Relaxed structures: amorphous Sn65Zn23Ga12 oxide

A learned potential made each cell by melting and quenching, and DFT then relaxed it at 0 K.

A cell of the glass, with its volume free (Ga4O62Sn24Zn8), relaxed in r2SCAN+rVV10:
98
Lattice="10.7031 0 0 0 10.7031 0 0 0 10.7031" pbc="T T T"
O 8.144 2.545 0.036
O 5.121 3.108 0.067
Sn 3.473 9.81 0.322
O 2.274 0.736 0.353
O 3.949 5.616 0.392
O 1.052 5.935 0.411
Zn 8.659 0.81 0.724
O 10.533 1.077 0.721
O 5.035 8.68 0.674
Zn 3.648 2.299 0.924
O 2.072 3.568 0.983
Zn 6.628 2.681 1.169
Sn 5.305 6.825 1.345
O 4.728 0.515 1.476
O 7.157 7.99 1.666
O 0.014 8.364 1.669
Sn 6.413 9.914 1.7
Sn 2.442 5.483 1.828
Sn 9.016 7.441 2.047
Sn 1.17 0.721 2.189
O 7.48 0.807 2.315
O 3.374 7.194 2.384
O 2.617 9.831 2.418
O 9.155 5.542 2.574
O 6.551 3.31 2.942
O 2.916 1.76 3.023
O 3.609 4.392 3.14
O 5.816 6.06 3.105
O 0.496 2.347 3.205
Zn 7.397 4.968 3.214
Sn 4.142 0.268 3.546
O 1.096 5.069 3.504
O 5.508 9.473 3.463
O 10.548 10.653 3.463
Ga 2.963 8.335 3.843
O 8.862 8.281 3.888
Ga 7.152 2.038 4.111
Sn 2.063 3.324 4.085
Ga 9.91 4.917 4.247
O 9.038 3.22 4.362
Ga 4.593 5.417 4.399
O 1.262 7.851 4.372
O 5.468 1.199 4.695
Sn 10.498 9.082 4.684
Sn 10.062 1.585 4.846
O 8.133 0.729 5.045
O 8.203 5.621 5.006
O 3.186 9.89 5.009
O 3.666 6.936 5.071
Zn 6.583 10.044 5.167
Zn 1.818 6.158 5.308
O 3.008 4.305 5.63
Zn 8.15 7.491 5.633
O 0.987 2.645 5.759
O 6.591 3.053 5.781
O 0.083 5.562 5.846
O 6.428 8.245 5.879
O 5.63 5.554 6.008
O 10.578 10.699 5.997
O 9.824 8.295 6.426
O 3.356 1.494 6.553
Sn 7.369 4.69 6.579
Sn 5.37 1.931 6.853
Sn 4.959 7.299 6.855
O 5.365 10.514 6.926
O 9.09 3.723 7.151
Sn 3.258 10.252 7.154
Sn 2.391 3.185 7.254
O 3.278 8.293 7.324
O 8.312 6.325 7.711
Sn 9.896 9.85 7.731
Sn 10.25 5.484 7.758
O 1.473 10.425 8.042
O 4.294 3.277 8.066
O 6.843 1.43 8.232
O 1.565 4.818 8.211
O 4.181 6.037 8.321
O 8.064 9.222 8.293
O 9.714 1.143 8.537
O 6.824 4.165 8.487
O 0.507 7.099 8.585
Zn 2.577 7.083 8.733
O 5.846 8.128 8.659
Sn 8.39 2.75 8.824
Sn 6.282 10.198 8.788
O 1.571 2.459 9.054
O 4.244 10.473 9.227
Sn 7.584 7.352 9.313
O 9.863 4.338 9.487
Sn 5.091 4.651 9.499
Sn 0.734 0.732 9.635
O 10.423 9.617 9.702
Sn 1.011 4.139 10.113
O 2.316 8.357 10.288
O 6.435 6.048 10.461
Sn 0.359 7.846 10.474
O 9.087 7.191 10.597
O 7.212 10.313 10.592

A cell of the glass, with its volume free (Ga6O65Sn24Zn8), relaxed in r2SCAN+rVV10:
103
Lattice="10.909 0 0 0 10.909 0 0 0 10.909" pbc="T T T"
O 8.459 8.691 0.013
Sn 2.112 0.946 0.09
O 0.186 1.531 0.065
Sn 4.318 3.243 0.17
O 6.373 0.002 0.503
O 1.311 7.297 0.647
O 4.057 1.3 0.7
O 5.014 5.18 0.651
O 0.582 9.859 0.735
O 6.314 2.973 0.764
Zn 10.253 3.14 0.817
O 10.778 4.97 0.779
Sn 7.632 1.396 1.184
Ga 6.778 4.884 1.235
O 3.835 9.535 1.239
Sn 1.85 5.47 1.351
O 8.001 6.497 1.409
O 2.847 3.656 1.571
Ga 8.273 8.615 1.848
Zn 1.955 8.758 1.793
Zn 10.731 0.358 1.899
O 8.879 10.582 1.983
O 1.778 0.772 2.093
O 8.851 2.65 2.14
Sn 4.913 0.121 2.161
Sn 9.814 5.972 2.225
O 3.278 6.445 2.28
O 0.421 3.042 2.727
O 6.668 0.899 2.987
O 9.656 7.853 2.958
Sn 2.291 2.464 3.127
O 6.198 4.898 3.052
O 0.74 5.859 3.074
O 7.095 9.08 3.25
O 4.192 1.739 3.371
O 9.105 4.862 3.744
Sn 4.243 5.544 3.72
O 1.768 9.153 3.718
O 4.865 7.504 3.91
Sn 9.814 2.897 4.001
Sn 8.139 10.749 3.96
O 10.003 0.81 4.115
O 2.742 4.15 4.241
O 4.46 10.199 4.171
Zn 0.769 10.592 4.614
Ga 6.433 8.055 4.686
O 1.993 1.332 4.849
Sn 3.348 8.534 4.783
O 7.998 2.897 4.924
Sn 7.243 4.795 4.857
Ga 9.477 7.54 4.88
Sn 1.131 5.345 4.969
O 7.729 6.758 4.99
O 2.793 6.522 5.21
Sn 4.054 0.958 5.275
O 8.947 9.263 5.286
O 5.261 5.071 5.374
O 0.212 3.594 5.497
O 10.781 6.667 5.706
O 7.47 0.304 5.783
O 5.259 2.351 6.073
O 5.63 8.576 6.224
O 0.229 10.247 6.45
Zn 1.433 2.315 6.466
Sn 7.257 2.096 6.69
O 2.729 8.771 6.67
O 3.355 0.472 7.012
O 6.98 4.133 6.987
Sn 9.177 10.408 7.023
Sn 4.851 4.14 7.148
O 2.807 3.721 7.163
Zn 2.868 6.923 7.213
O 9.173 1.579 7.307
O 4.567 6.116 7.791
Sn 1.833 10.302 7.764
O 7.98 7.093 8.015
Sn 6.38 8.288 8.024
O 1.041 1.348 8.099
O 1.476 5.975 8.168
O 7.643 9.861 8.157
O 6.547 1.795 8.533
O 0.935 8.774 8.841
Sn 1.739 4.07 8.859
O 5.205 9.619 9.008
O 9.934 10.621 9.01
Sn 10.194 1.737 9.089
O 10.747 3.662 9.103
O 5.032 4.013 9.242
Zn 6.501 0.094 9.399
Zn 7.139 3.274 9.593
Ga 1.382 7.117 9.652
O 3.323 7.659 9.747
O 2.691 10.538 9.668
Sn 4.568 6.075 9.824
O 2.695 2.612 9.945
O 10.219 7.095 9.913
O 6.183 7.262 9.93
Sn 8.233 6.721 9.964
Sn 10.354 9.104 10.213
O 2.641 5.203 10.333
Ga 3.966 9.305 10.288
O 8.616 2.033 10.393
O 7.785 4.835 10.462

A cell of the glass, with its volume free (Ga4O63Sn24Zn9), relaxed in r2SCAN+rVV10:
100
Lattice="10.7178 0 0 0 10.7178 0 0 0 10.7178" pbc="T T T"
Sn 2.384 5.798 0.103
O 7.086 10.257 0.08
O 6.447 5.106 0.185
O 0.505 6.77 0.348
O 3.403 7.485 0.631
O 10.354 0.352 0.713
O 8.774 2.654 0.716
O 1.948 2.401 0.845
Zn 4.012 2.938 0.817
Sn 5.431 0.025 1.3
O 0.113 4.503 1.558
O 1.976 10.07 1.585
O 8.51 5.995 1.698
O 9.943 8.628 1.685
O 2.715 4.801 1.943
Sn 6.875 4.941 2.145
O 5.183 3.695 2.228
Sn 10.366 6.584 2.216
Ga 3.086 8.568 2.174
O 4.994 9.028 2.269
O 6.905 0.795 2.439
Sn 0.061 10.348 2.509
O 4.291 1.225 2.593
Sn 1.296 3.261 2.624
O 1.605 7.305 2.703
O 5.533 6.142 3.105
O 1.057 1.327 3.191
O 7.565 3.464 3.367
Zn 2.802 0.535 3.614
Sn 5.904 2.226 3.559
Sn 3.989 4.89 3.646
O 9.304 0.444 3.765
Zn 5.787 7.959 3.793
Zn 7.493 10.395 3.952
O 10.626 4.005 4.056
O 3.096 9.04 4.062
O 2.497 3.485 4.229
O 10.223 6.9 4.226
O 7.637 8.529 4.208
O 0.685 9.533 4.215
Zn 9.093 2.798 4.382
Sn 1.48 7.57 4.689
O 3.094 6.235 4.848
O 5.041 3.549 4.852
O 6.386 0.932 5.101
O 3.368 0.738 5.497
Sn 10.301 10.633 5.474
O 7.011 6.13 5.589
Sn 8.68 7.484 5.576
O 10.641 1.959 5.672
Sn 1.014 3.776 5.723
O 5.141 8.296 5.743
Sn 3.658 9.579 5.973
Zn 3.983 2.508 6.108
O 7.972 3.088 6.204
O 10.088 8.747 6.247
O 1.11 5.795 6.421
O 2.054 8.393 6.493
O 8.734 0.452 6.655
Ga 7.752 4.798 6.712
O 9.251 5.881 6.718
O 2.598 3.566 6.949
Zn 2.958 5.853 6.912
Sn 7.009 1.457 6.975
Sn 5.927 7.039 7.116
O 0.614 0.121 7.276
O 7.589 8.183 7.264
O 4.691 5.549 7.415
O 10.565 3.692 7.45
Sn 10.04 1.745 7.692
O 5.231 2.232 7.672
Ga 0.703 9.026 7.695
O 3.728 9.822 7.983
Sn 10.673 5.644 8.114
O 6.335 10.631 8.166
O 7.011 5.45 8.328
O 10.622 7.586 8.57
O 8.253 1.923 8.732
Zn 2.484 3.316 8.845
O 2.66 6.776 8.936
Sn 4.636 0.756 8.984
O 5.573 7.927 9.02
Sn 7.344 9.096 9.046
O 2.764 1.439 9.185
Zn 5.309 4.784 9.167
O 9.22 9.986 9.341
O 0.151 1.915 9.543
Sn 3.618 8.416 9.518
O 1.153 4.608 9.584
O 9.342 4.991 9.552
O 1.327 9.456 9.645
Ga 7.83 5.904 10.046
O 3.714 4.314 10.097
O 8.309 7.665 10.129
Sn 10.255 8.464 10.382
Sn 8.553 0.918 10.521
O 4.122 10.101 10.511
Sn 1.576 0.602 10.596
Sn 10.306 3.6 10.591
O 5.295 1.663 10.691

A cell of the glass, with its volume free (Ga4O62Sn24Zn8), relaxed in r2SCAN+rVV10:
98
Lattice="10.6563 0 0 0 10.6563 0 0 0 10.6563" pbc="T T T"
Sn 10.248 0.769 0.039
O 0.692 2.512 0.074
O 0.32 5.457 0.139
O 3.312 6.121 0.186
O 4.31 9.035 0.216
O 8.326 6.644 0.409
Sn 7.643 4.698 0.485
Zn 7.343 9.959 0.661
Sn 5.053 2.229 0.77
O 8.999 3.347 0.856
Ga 0.648 8.772 0.935
Zn 3.077 10.415 1.085
O 1.082 10.591 1.088
Ga 3.718 7.684 1.226
O 8.716 0.567 1.277
Sn 0.152 3.993 1.481
Zn 3.505 4.954 1.767
O 6.724 2.736 1.882
O 2.296 8.588 2.058
O 7.724 8.673 2.131
O 4.526 0.688 2.215
Ga 8.378 2.01 2.401
O 1.858 4.247 2.388
O 7.179 5.442 2.358
O 4.47 6.583 2.417
Sn 8.764 6.909 2.41
O 10.508 7.98 2.396
O 4.44 3.44 2.497
O 10.272 2.291 2.813
O 9.865 5.278 2.851
Sn 6.142 4.04 3.472
O 7.537 0.688 3.73
O 1.99 0.271 3.763
Sn 1.216 8.855 3.833
Sn 8.065 9.463 3.922
Sn 3.88 1.27 3.954
Zn 4.816 7.484 4.029
O 7.961 3.196 4.06
O 10.142 10.087 4.111
Zn 2.151 4.235 4.2
Sn 0.362 1.345 4.423
Zn 9.456 4.358 4.495
O 8.62 7.567 4.476
O 6.161 8.887 4.499
O 5.364 5.515 4.64
O 2.961 8.121 4.673
O 5.513 2.446 4.892
O 2.966 2.654 4.982
O 0.477 3.438 5.091
O 0.616 7.673 5.423
O 4.159 0.015 5.536
Sn 7.301 1.712 5.472
O 9.302 1.529 5.723
O 2.485 5.243 5.82
O 7.314 4.512 6.101
Ga 5.502 9.423 6.152
O 1.19 0.89 6.274
O 9.693 5.325 6.303
Sn 9.502 7.394 6.347
Zn 4.126 3.281 6.409
O 4.776 7.601 6.417
Sn 6.027 5.994 6.457
Sn 2.599 7.219 6.466
O 7.036 10.538 6.538
Sn 0.842 4.487 6.839
Sn 2.951 0.179 7.142
O 7.502 7.278 7.058
O 9.904 9.597 7.126
Sn 10.179 0.984 7.435
O 7.144 2.256 7.503
O 4.997 4.593 7.521
O 2.161 9.027 7.506
Sn 8.371 3.908 7.623
O 1.019 6.457 7.642
O 3.367 1.989 7.805
O 10.189 3.1 7.787
O 4.842 9.995 7.939
O 3.396 6.676 8.432
O 9.651 7.401 8.432
O 1.886 4.168 8.542
Sn 6.891 0.393 8.567
Sn 0.368 8.934 8.65
O 0.99 0.556 8.888
O 8.915 0.959 9.014
O 8.065 5.11 9.106
Zn 4.578 8.385 9.09
Sn 7.811 7.308 9.187
O 5.86 6.797 9.301
Sn 4.612 5.194 9.407
Sn 2.311 2.397 9.528
Sn 1.677 6.059 9.549
O 7.207 9.223 9.476
O 1.481 8.024 10.056
O 9.946 9.383 10.312
O 6.313 0.949 10.383
O 3.606 3.675 10.402
O 5.953 4.033 10.425
O 3.528 1.17 10.499
